Relaxed structures from a DFT study of a free-standing (100) film of 6 cation layers cut from polar orthorhombic (Pca21) ZrO2; polar axis c, at -1.5% biaxial strain, bare

They can include metastable forms, forms that only their symmetry keeps from distorting, and reference structures, such as a clean host or a free molecule. Many lattices were held, and may come from another functional. Learned potentials proposed many of the starting structures, and made any amorphous part.

A bulk crystal (ZrO2), relaxed in r2SCAN+rVV10 with the lattice of the film's plane held:
{"group": "Pca2_1", "cell": {"a": 5.327, "b": 4.986, "c": 5.008}, "sites": [["O", "4a", 0.127, 0.0774, 0.6167], ["O", "4a", 0.2351, 0.5431, 0.9911], ["Zr", "4a", 0.0326, 0.2688, 0.2411]]}

A film (24 O and 12 Zr atoms), relaxed in r2SCAN+rVV10:
36
Lattice="4.9863 0 0 0 5.0084 0 0 0 29.5" pbc="T T F"
O 2.486 2.506 6.982
O 0.047 0.181 7.156
Zr 1.303 3.781 7.927
Zr 3.713 1.335 8.105
O 4.792 2.878 8.823
O 2.404 0.023 9.07
O 2.393 2.534 9.618
O 4.76 0.445 9.935
Zr 3.697 3.786 10.573
Zr 1.333 1.294 10.87
O 0.326 3.021 11.482
O 2.674 0.029 11.878
O 2.685 2.536 12.241
O 0.333 0.544 12.667
Zr 1.34 3.779 13.251
Zr 3.673 1.279 13.569
O 4.672 3.062 14.145
O 2.327 0.029 14.597
O 2.327 2.533 14.903
O 4.672 0.558 15.355
Zr 3.674 3.783 15.931
Zr 1.34 1.274 16.249
O 0.333 3.048 16.833
O 2.685 0.032 17.259
O 2.675 2.533 17.622
O 0.326 0.517 18.018
Zr 1.332 3.798 18.63
Zr 3.696 1.282 18.927
O 4.76 2.949 19.565
O 2.393 0.03 19.882
O 2.404 2.528 20.43
O 4.791 0.374 20.677
Zr 3.713 3.839 21.395
Zr 1.302 1.277 21.573
O 0.047 2.686 22.344
O 2.487 0.003 22.518
